Relaxed point defects in BiMgO3 (R3)

Each is one defect in a periodic cell, named by the atoms that it adds and removes. Nearby atoms may have rearranged, and its site needn't be the most stable one. Unless it was free, the lattice is the bulk crystal's, which may come from another functional.

O in place of one Mg atom (Bi12Mg11O37, charge -3, atomic moments summing to 0.9 μB), loosely relaxed in r2SCAN:
60
Lattice="5.542 -6.3994 -4.7386 -2.771 7.9992 -4.7386 5.542 6.3994 4.7386" pbc="T T T"
O 4.441 -1.783 -6.778
O 4.385 1.411 -6.528
O 1.749 3.164 -6.489
Bi 0.019 6.305 -5.739
Bi 5.708 6.597 -5.487
Bi 2.644 1.603 -5.408
Bi 5.58 3.216 -5.331
Bi 2.776 -1.579 -4.746
O 5.831 -1.463 -4.299
O 6.581 1.548 -4.176
O 6.454 5.031 -4.16
Bi -2.194 8.223 -4.221
O 6.593 -3.92 -4.054
O 3.451 3.061 -4.074
O 1.055 5.129 -4.12
O -1.557 6.104 -4.12
O 4.032 6.252 -4.069
O 3.968 -3.409 -3.958
O 0.628 7.563 -3.952
O -0.076 8.806 -3.984
O 3.543 0.364 -3.856
O 1.122 1.399 -3.941
O 6.242 7.83 -3.915
Mg 5.445 0.166 -3.179
Mg 8.23 4.78 -3.247
Mg 2.826 4.8 -3.108
Mg 5.6 9.56 -3.11
Mg 5.529 -2.991 -2.587
Mg 0.011 6.204 -2.584
Mg 5.531 6.365 -2.558
Mg 8.261 1.675 -2.548
Mg 2.715 1.65 -2.427
O 7.546 -2.749 -2.042
O 1.841 3.388 -1.752
O 7.417 3.43 -1.81
O 1.956 6.232 -1.797
O 1.945 9.389 -1.811
O 4.856 -1.29 -1.747
O 4.736 1.548 -1.742
O 4.484 4.793 -1.742
O 7.43 6.271 -1.702
O 4.704 8.048 -1.659
O 4.684 10.83 -1.723
O 1.526 0.149 -1.551
O 7.255 0.144 -1.647
Bi -0.119 3.23 -0.857
Bi 5.567 3.271 -0.841
Bi 2.81 7.796 -0.759
Bi 5.622 0.061 0.019
Bi 5.437 9.639 0.127
Bi 2.572 4.411 0.397
O 6.676 2.023 0.577
O 4.207 2.999 0.679
O 3.284 9.387 0.683
O 6.287 4.719 0.767
O 3.594 6.653 0.834
Mg 5.485 6.397 1.784
Mg 5.596 3.099 2.151
O 4.702 4.885 2.926
O 4.623 7.959 2.968

O in place of one Bi atom (Bi11Mg12O37, charge +1), loosely relaxed in r2SCAN:
60
Lattice="5.542 -6.3994 -4.7386 -2.771 7.9992 -4.7386 5.542 6.3994 4.7386" pbc="T T T"
Bi 2.817 1.586 -8.842
O 3.751 1.223 -6.701
O 1.507 3.336 -6.667
O 4.412 -1.61 -6.484
O 5.019 1.856 -6.55
O 4.753 4.657 -6.448
Bi -0.111 6.415 -5.649
Bi 5.571 6.405 -5.519
Bi 2.743 -1.237 -5.025
Bi 0.23 3.104 -5.021
Bi 5.331 3.174 -4.838
Bi 2.73 7.972 -4.664
O 3.733 -3.009 -4.168
O 6.431 4.857 -4.162
O -1.575 6.043 -4.151
O 0.904 4.938 -4.119
O 0.493 7.763 -4.077
O 6.101 -1.724 -4.021
O 6.65 1.62 -4.031
O 4.011 6.14 -4.045
O 6.096 7.782 -3.968
O 6.443 -4.338 -3.931
O 3.657 0.161 -3.884
O 0.953 1.592 -3.868
O 3.552 3.121 -3.861
Mg 8.313 4.648 -3.273
Mg 0.072 9.649 -3.275
Mg 5.527 9.788 -3.297
Mg 5.477 -0.029 -3.086
Mg 2.783 4.793 -3.1
Mg 2.706 1.594 -2.783
Mg -0.036 6.292 -2.629
Mg 5.525 -3.128 -2.453
Mg 5.482 6.386 -2.475
Mg 8.305 1.544 -2.41
O 7.389 5.996 -1.963
O 7.508 3.303 -1.775
O 7.171 -0.078 -1.698
O 1.622 0.024 -1.709
O 4.781 1.448 -1.701
O 1.848 3.416 -1.673
O 1.985 6.308 -1.739
O 4.662 8.164 -1.714
O 1.691 9.545 -1.726
O 4.665 11.034 -1.745
O 4.664 -1.44 -1.605
O 4.444 4.788 -1.625
Bi -0.068 3.208 -0.764
Bi 5.613 3.204 -0.845
Bi 2.775 8.034 -0.751
Bi 2.745 4.774 0.056
O 6.503 1.987 0.65
O 6.362 4.754 0.613
O 3.715 9.474 0.573
O 4.072 3.014 0.678
O 3.589 6.8 0.803
Mg 5.459 6.51 1.812
Mg 5.525 3.184 2.183
O 4.604 4.909 2.94
O 4.6 7.874 3.243

O in place of one Bi atom (Bi11Mg12O37, charge +3), loosely relaxed in r2SCAN:
60
Lattice="5.542 -6.3994 -4.7386 -2.771 7.9992 -4.7386 5.542 6.3994 4.7386" pbc="T T T"
Bi 2.762 1.486 -7.39
O 1.577 3.303 -6.575
O 4.879 1.825 -6.523
O 4.321 -1.575 -6.419
O 4.759 4.741 -6.362
Bi 5.781 6.441 -5.46
Bi -0.223 6.49 -5.507
Bi 0.146 3.15 -4.926
Bi 5.337 3.157 -4.936
Bi 2.73 -1.354 -4.807
O 3.734 0.285 -4.156
O 3.746 -3.101 -4.068
O 6.359 4.87 -4.054
O 0.842 4.976 -4.054
O 6.525 -4.121 -3.96
O 6.064 -1.718 -4.036
O 6.622 1.66 -4.032
O 3.913 6.351 -3.994
O 0.929 7.717 -4.002
O 0.94 1.584 -3.896
O 3.631 3.158 -3.846
O -1.589 6.32 -3.846
O 6.317 7.716 -3.835
Mg 5.484 0.029 -3.266
Mg 0.199 9.456 -3.254
Mg 5.528 9.654 -3.265
Mg 8.294 4.667 -3.186
Mg 2.767 4.805 -3.062
Mg 2.727 1.582 -2.913
Mg 5.476 -3.015 -2.451
Mg 8.283 1.606 -2.454
Mg 0.09 6.314 -2.448
Mg 5.422 6.354 -2.412
O 1.85 -0.174 -2.161
O 7.226 -0.102 -1.66
O 4.822 1.336 -1.717
O 7.471 3.315 -1.712
O 1.822 3.445 -1.689
O 7.384 6.031 -1.746
O 4.689 8.185 -1.667
O 4.623 -1.397 -1.611
O 4.406 4.779 -1.6
O 1.991 6.256 -1.613
O 1.67 9.591 -1.642
O 4.683 11.017 -1.638
Bi 5.555 3.16 -0.877
Bi -0.132 3.214 -0.843
Bi 2.774 8.024 -0.733
Bi 5.594 -0.1 -0.184
Bi 2.718 4.711 0.117
O 1.189 0.883 0.464
O 6.448 1.664 0.637
O 4.092 2.9 0.639
O 6.337 4.498 0.65
O 3.644 9.491 0.634
O 3.532 6.772 0.806
Mg 5.437 6.558 1.926
Mg 5.535 3.137 2.184
O 4.645 4.858 2.806
O 4.54 7.938 3.146

O in place of one Bi atom (Bi11Mg12O37, charge -1), loosely relaxed in r2SCAN:
60
Lattice="5.542 -6.3994 -4.7386 -2.771 7.9992 -4.7386 5.542 6.3994 4.7386" pbc="T T T"
O 2.99 2.258 -8.207
O 4.457 -1.66 -6.384
O 4.932 1.767 -6.359
O 1.472 3.35 -6.413
O 4.818 4.693 -6.426
Bi 2.842 1.722 -5.89
Bi 5.726 6.467 -5.536
Bi -0.247 6.568 -5.509
Bi 2.853 7.894 -4.785
Bi 2.754 -1.495 -4.689
Bi 5.501 3.263 -4.643
O 3.716 0.465 -4.238
O 1.065 1.583 -4.185
O 3.283 3.09 -4.214
O 6.846 1.415 -4.058
O 6.584 5.191 -4.06
O 3.933 6.095 -4.101
O 4.023 -3.373 -4.01
O 6.183 -1.812 -4.013
O 0.886 4.946 -4.01
O -1.505 6.163 -3.951
O 0.661 7.76 -4.023
O 5.975 7.817 -4.019
O 6.492 -4.557 -3.755
Mg 5.622 9.587 -3.306
Mg 5.551 0.04 -3.241
Mg 8.352 4.86 -3.159
Mg 2.748 4.751 -3.139
Mg 0.121 9.478 -3.073
Mg 2.785 1.644 -2.752
Mg 8.319 1.599 -2.573
Mg 5.542 6.378 -2.612
Mg 5.491 -3.041 -2.47
Mg 0.013 6.319 -2.54
O 1.798 -0.031 -2.083
O 4.784 1.543 -1.948
O 7.225 -0.104 -1.807
O 7.46 3.384 -1.833
O 4.457 4.683 -1.823
O 1.991 6.227 -1.772
O 4.524 -1.38 -1.684
O 7.504 6.268 -1.709
O 4.682 8.243 -1.727
O 1.772 9.543 -1.738
O 4.688 11.114 -1.683
O 1.907 3.272 -1.64
Bi 5.585 3.162 -0.867
Bi -0.05 3.082 -0.785
Bi 2.772 7.95 -0.833
Bi 5.525 9.657 -0.128
Bi 2.856 4.709 0.109
O 6.593 2.021 0.625
O 3.999 2.804 0.592
O 6.053 4.69 0.581
O 3.754 6.79 0.639
O 3.548 9.526 0.611
Mg 5.504 6.453 1.703
Mg 5.542 3.157 2.08
O 4.534 4.853 2.64
O 4.67 7.96 2.866

O in place of one Bi atom (Bi11Mg12O37, charge -3), loosely relaxed in r2SCAN:
60
Lattice="5.542 -6.3994 -4.7386 -2.771 7.9992 -4.7386 5.542 6.3994 4.7386" pbc="T T T"
Bi 2.822 1.778 -8.029
O 4.635 1.822 -6.751
O 1.813 3.292 -6.806
O 4.733 4.732 -6.644
O 4.399 -1.479 -6.493
O 2.055 0.833 -6.282
Bi 5.331 -3.135 -5.591
Bi 5.678 6.254 -5.543
Bi -0.055 6.367 -5.514
Bi 4.927 2.696 -4.766
Bi 0.73 2.874 -4.843
Bi 2.788 8.024 -4.702
Bi 2.723 -0.953 -4.455
O 3.874 -3.136 -4.082
O 6.114 -1.723 -4.085
O 6.832 1.4 -4.085
O 6.44 4.999 -4.09
O 4.03 6.208 -4.084
O 0.552 7.865 -4.122
O 4.118 0.757 -4.031
O 2.916 3.23 -4.044
O 0.847 5.2 -3.986
O -1.796 6.376 -4.001
O 6.358 7.853 -4.01
O 1.225 1.074 -3.847
Mg 8.282 4.653 -3.194
Mg 5.562 9.784 -3.17
Mg 5.697 0.019 -3.087
Mg 2.718 4.932 -3.103
Mg 0.133 9.639 -3.143
Mg 2.775 1.662 -2.662
Mg 5.57 -3.001 -2.591
Mg 8.335 1.582 -2.586
Mg 5.416 6.327 -2.595
Mg 0.05 6.43 -2.522
O 1.968 -0.233 -2.067
O 7.445 3.277 -1.876
O 1.842 9.497 -1.924
O 4.394 4.714 -1.755
O 7.218 5.842 -1.764
O 4.731 8.124 -1.826
O 4.712 11.131 -1.79
O 4.688 -1.407 -1.67
O 7.313 -0.114 -1.675
O 4.844 1.548 -1.736
O 1.731 3.381 -1.692
O 2.037 6.37 -1.742
Bi 5.675 3.254 -0.831
Bi 2.89 8.13 -0.759
Bi 2.798 4.801 0.036
O 0.945 1.885 0.613
O 6.611 1.988 0.629
O 4.044 2.937 0.586
O 6.122 4.674 0.666
O 3.769 6.755 0.69
O 3.602 9.475 0.672
Mg 5.45 6.391 1.849
Mg 5.588 3.175 2.107
O 4.614 4.826 2.818
O 4.622 7.941 3.022

O in place of one Bi atom (Bi11Mg12O37, charge -5), loosely relaxed in r2SCAN:
60
Lattice="5.542 -6.3994 -4.7386 -2.771 7.9992 -4.7386 5.542 6.3994 4.7386" pbc="T T T"
Bi 2.811 1.777 -8.291
O 4.692 1.835 -6.763
O 1.791 3.339 -6.838
O 4.752 4.797 -6.618
O 4.433 -1.51 -6.486
O 2.093 0.911 -6.367
Bi 5.369 -3.132 -5.55
Bi -0.077 6.303 -5.494
Bi 5.673 6.31 -5.498
Bi 0.841 2.843 -4.915
Bi 4.952 2.689 -4.807
Bi 2.774 7.966 -4.679
Bi 2.648 -0.851 -4.485
O 3.874 -3.15 -4.1
O 6.089 -1.592 -4.083
O 6.816 1.411 -4.069
O 2.916 3.186 -4.064
O 6.477 5.033 -4.088
O 3.96 6.116 -4.077
O 0.552 7.878 -4.144
O 4.11 0.777 -4.01
O 0.953 5.189 -4.019
O -1.616 6.163 -3.997
O 6.088 7.829 -4.002
O 1.276 0.989 -3.872
Mg 8.314 4.653 -3.189
Mg 0.105 9.663 -3.154
Mg 5.559 9.779 -3.205
Mg 5.673 0.059 -3.051
Mg 2.711 4.877 -3.079
Mg 5.587 -2.988 -2.62
Mg 8.352 1.587 -2.562
Mg 2.791 1.653 -2.636
Mg 5.4 6.325 -2.616
Mg 0.011 6.413 -2.565
O 1.97 -0.248 -2.016
O 7.431 3.274 -1.869
O 1.843 9.5 -1.905
O 7.217 5.892 -1.786
O 4.684 8.065 -1.794
O 4.711 11.085 -1.813
O 4.696 -1.393 -1.664
O 7.284 -0.088 -1.699
O 4.805 1.542 -1.7
O 1.755 3.413 -1.748
O 4.402 4.7 -1.749
O 2.023 6.354 -1.724
Bi 5.665 3.244 -0.814
Bi 2.874 8.12 -0.734
Bi 2.743 4.779 0.059
O 6.581 1.984 0.637
O 4.056 2.953 0.628
O 1.033 2.19 0.654
O 6.112 4.667 0.687
O 3.736 6.709 0.737
O 3.558 9.42 0.727
Mg 5.454 6.372 1.854
Mg 5.582 3.176 2.134
O 4.65 4.846 2.889
O 4.666 7.916 3.045

O in place of one Bi atom (Bi11Mg12O37, charge -7), loosely relaxed in r2SCAN:
60
Lattice="5.542 -6.3994 -4.7386 -2.771 7.9992 -4.7386 5.542 6.3994 4.7386" pbc="T T T"
Bi 2.809 1.737 -8.265
O 1.8 3.309 -6.815
O 4.733 1.792 -6.727
O 4.432 -1.519 -6.457
O 4.681 4.487 -6.525
O 2.297 0.781 -6.319
Bi 5.866 6.297 -5.667
Bi 5.356 -3.158 -5.544
Bi -0.102 6.343 -5.497
Bi 0.795 2.914 -4.899
Bi 4.941 2.881 -4.868
Bi 2.885 7.929 -4.721
Bi 2.673 -0.783 -4.553
O 0.497 7.876 -4.164
O 3.89 -3.151 -4.08
O 6.809 1.447 -4.116
O 2.879 3.225 -4.095
O 6.448 4.965 -4.128
O 6.113 -1.598 -4.012
O 4.07 0.771 -4.004
O 0.919 5.187 -4.019
O -1.611 6.116 -3.955
O 3.888 6.125 -4.047
O 1.235 1.019 -3.908
O 6.137 7.871 -3.89
Mg 8.248 4.625 -3.222
Mg 5.601 9.762 -3.22
Mg 5.633 0.127 -3.074
Mg 2.675 4.908 -3.084
Mg 0.108 9.622 -3.149
Mg 2.784 1.692 -2.689
Mg 5.371 6.305 -2.736
Mg 5.617 -3.032 -2.581
Mg -0.008 6.41 -2.563
Mg 8.275 1.591 -2.538
O 2.041 -0.224 -2.092
O 7.42 3.286 -1.865
O 7.16 5.894 -1.897
O 1.876 9.506 -1.898
O 1.695 3.4 -1.812
O 4.386 4.724 -1.761
O 4.665 8.01 -1.755
O 4.797 11.045 -1.788
O 7.022 0.229 -1.676
O 4.637 1.707 -1.745
O 1.971 6.334 -1.713
O 4.686 -1.429 -1.645
Bi 5.646 3.246 -0.814
Bi 2.852 8.096 -0.728
Bi 2.731 4.769 0.014
O 1.026 2.177 0.601
O 6.107 4.686 0.635
O 6.604 2.018 0.661
O 4.045 3.015 0.735
O 3.563 9.392 0.74
O 3.682 6.626 0.843
Mg 5.503 6.338 1.879
Mg 5.679 3.168 2.139
O 4.628 7.901 3.048
O 5.11 4.808 3.064

O in place of one Bi atom (Bi11Mg12O37, charge +2, atomic moments summing to 0.9 μB), loosely relaxed in r2SCAN:
60
Lattice="5.542 -6.3994 -4.7386 -2.771 7.9992 -4.7386 5.542 6.3994 4.7386" pbc="T T T"
Bi 2.755 1.483 -7.363
O 1.558 3.342 -6.56
O 4.908 1.814 -6.516
O 4.326 -1.571 -6.414
O 4.764 4.72 -6.375
Bi 5.797 6.444 -5.47
Bi -0.251 6.515 -5.512
Bi 0.139 3.17 -4.924
Bi 5.343 3.159 -4.932
Bi 2.73 -1.354 -4.807
O 3.739 0.286 -4.158
O 3.748 -3.101 -4.068
O 6.379 4.858 -4.059
O 6.06 -1.719 -4.028
O 6.636 1.646 -4.033
O 0.842 4.968 -4.027
O 3.933 6.322 -3.988
O 0.882 7.706 -4.003
O 6.506 -4.132 -3.947
O 0.945 1.6 -3.907
O 3.615 3.159 -3.857
O -1.617 6.305 -3.837
O 6.327 7.729 -3.822
Mg 0.182 9.454 -3.251
Mg 5.534 9.66 -3.259
Mg 5.486 0.029 -3.244
Mg 8.288 4.662 -3.182
Mg 2.772 4.8 -3.054
Mg 2.733 1.588 -2.906
Mg 8.281 1.596 -2.459
Mg 0.087 6.315 -2.465
Mg 5.469 -3.003 -2.438
Mg 5.421 6.345 -2.431
O 1.838 -0.145 -2.168
O 7.216 -0.095 -1.669
O 4.807 1.357 -1.732
O 7.488 3.306 -1.713
O 1.834 3.429 -1.676
O 7.362 6 -1.746
O 4.697 8.188 -1.673
O 1.693 9.581 -1.661
O 4.602 -1.395 -1.602
O 4.407 4.78 -1.599
O 1.987 6.246 -1.621
O 4.668 11.019 -1.636
Bi 5.562 3.157 -0.882
Bi -0.126 3.214 -0.842
Bi 2.783 8.017 -0.74
Bi 5.591 -0.101 -0.15
Bi 2.733 4.71 0.129
O 1.167 0.87 0.468
O 6.472 1.72 0.632
O 4.088 2.883 0.638
O 6.334 4.517 0.642
O 3.644 9.493 0.635
O 3.558 6.78 0.804
Mg 5.445 6.561 1.906
Mg 5.543 3.126 2.163
O 4.665 4.852 2.774
O 4.544 7.938 3.135

O in place of one Bi atom (Bi11Mg12O37, charge -2, atomic moments summing to 0.9 μB), loosely relaxed in r2SCAN:
60
Lattice="5.542 -6.3994 -4.7386 -2.771 7.9992 -4.7386 5.542 6.3994 4.7386" pbc="T T T"
O 3.083 2.194 -8.696
O 1.657 3.217 -6.451
O 4.457 -1.633 -6.429
O 4.732 1.808 -6.431
O 4.802 4.706 -6.443
Bi 2.784 1.626 -5.642
Bi -0.174 6.492 -5.494
Bi 5.719 6.505 -5.514
Bi 2.808 7.893 -4.752
Bi -0.015 3.24 -4.684
Bi 5.523 3.258 -4.678
Bi 2.74 -1.535 -4.64
O 3.819 0.397 -4.163
O 6.776 1.325 -4.09
O 1.264 1.372 -4.138
O 3.328 3.081 -4.097
O 0.988 5.184 -4.071
O 3.984 6.119 -4.098
O 6.486 -4.611 -3.961
O 4.023 -3.423 -4.027
O 6.178 -1.875 -3.999
O 6.531 5.197 -4.033
O -1.524 6.163 -3.98
O 0.607 7.867 -4.045
O 6.049 7.858 -4.005
Mg 5.569 -0.017 -3.185
Mg 2.761 4.808 -3.151
Mg 8.31 4.872 -3.163
Mg 5.576 9.587 -3.193
Mg 0.085 9.544 -3.07
Mg 2.812 1.595 -2.659
Mg 8.296 1.648 -2.628
Mg -0.003 6.382 -2.575
Mg 5.527 6.423 -2.595
Mg 5.498 -3.102 -2.443
O 1.844 -0.102 -2.048
O 4.777 1.511 -1.864
O 7.245 -0.067 -1.791
O 7.421 3.381 -1.78
O 4.442 4.714 -1.78
O 1.984 6.284 -1.772
O 4.634 8.189 -1.774
O 1.701 9.543 -1.781
O 4.74 11.108 -1.754
O 4.595 -1.384 -1.713
O 1.882 3.325 -1.704
O 7.521 6.248 -1.703
Bi -0.056 3.141 -0.83
Bi 5.557 3.168 -0.836
Bi 2.768 7.997 -0.814
Bi 2.842 4.788 0.075
O 3.952 2.872 0.596
O 6.049 4.673 0.615
O 3.788 6.813 0.649
O 3.265 9.523 0.615
O 6.54 2.001 0.658
Mg 5.549 6.426 1.714
Mg 5.549 3.17 2.121
O 4.558 4.864 2.698
O 4.714 8.055 2.733

O in place of one Bi atom (Bi11Mg12O37, charge -4, atomic moments summing to 0.9 μB), loosely relaxed in r2SCAN:
60
Lattice="5.542 -6.3994 -4.7386 -2.771 7.9992 -4.7386 5.542 6.3994 4.7386" pbc="T T T"
Bi 2.814 1.782 -8.19
O 4.658 1.832 -6.762
O 1.795 3.316 -6.833
O 4.739 4.763 -6.626
O 4.418 -1.486 -6.486
O 2.04 0.891 -6.354
Bi 5.347 -3.128 -5.573
Bi -0.066 6.326 -5.5
Bi 5.678 6.285 -5.519
Bi 0.8 2.849 -4.886
Bi 4.942 2.688 -4.793
Bi 2.778 7.989 -4.695
Bi 2.681 -0.911 -4.46
O 6.527 -4.339 -4.087
O 3.872 -3.147 -4.094
O 6.109 -1.661 -4.08
O 6.828 1.404 -4.074
O 2.915 3.202 -4.052
O 6.465 5.031 -4.081
O 3.99 6.159 -4.078
O 0.55 7.873 -4.133
O 4.114 0.761 -4.024
O 0.904 5.194 -3.997
O -1.685 6.25 -3.992
O 6.195 7.842 -4.014
O 1.265 1.018 -3.866
Mg 8.299 4.651 -3.189
Mg 5.552 9.779 -3.186
Mg 5.688 0.038 -3.072
Mg 2.714 4.9 -3.088
Mg 0.122 9.653 -3.143
Mg 5.575 -2.998 -2.604
Mg 8.351 1.588 -2.573
Mg 2.788 1.65 -2.646
Mg 5.417 6.327 -2.606
Mg 0.03 6.429 -2.543
O 1.968 -0.242 -2.026
O 7.441 3.278 -1.867
O 1.837 9.504 -1.913
O 4.399 4.71 -1.751
O 7.232 5.872 -1.763
O 4.699 8.091 -1.816
O 4.708 11.108 -1.804
O 4.692 -1.401 -1.67
O 7.296 -0.102 -1.695
O 4.82 1.543 -1.722
O 1.742 3.402 -1.722
O 2.032 6.363 -1.73
Bi 5.668 3.244 -0.825
Bi 2.881 8.135 -0.744
Bi 2.782 4.799 0.047
O 6.588 1.981 0.633
O 4.046 2.946 0.607
O 6.114 4.666 0.677
O 3.758 6.735 0.715
O 3.578 9.448 0.708
Mg 5.461 6.379 1.85
Mg 5.581 3.176 2.121
O 4.636 4.838 2.857
O 4.654 7.925 3.037
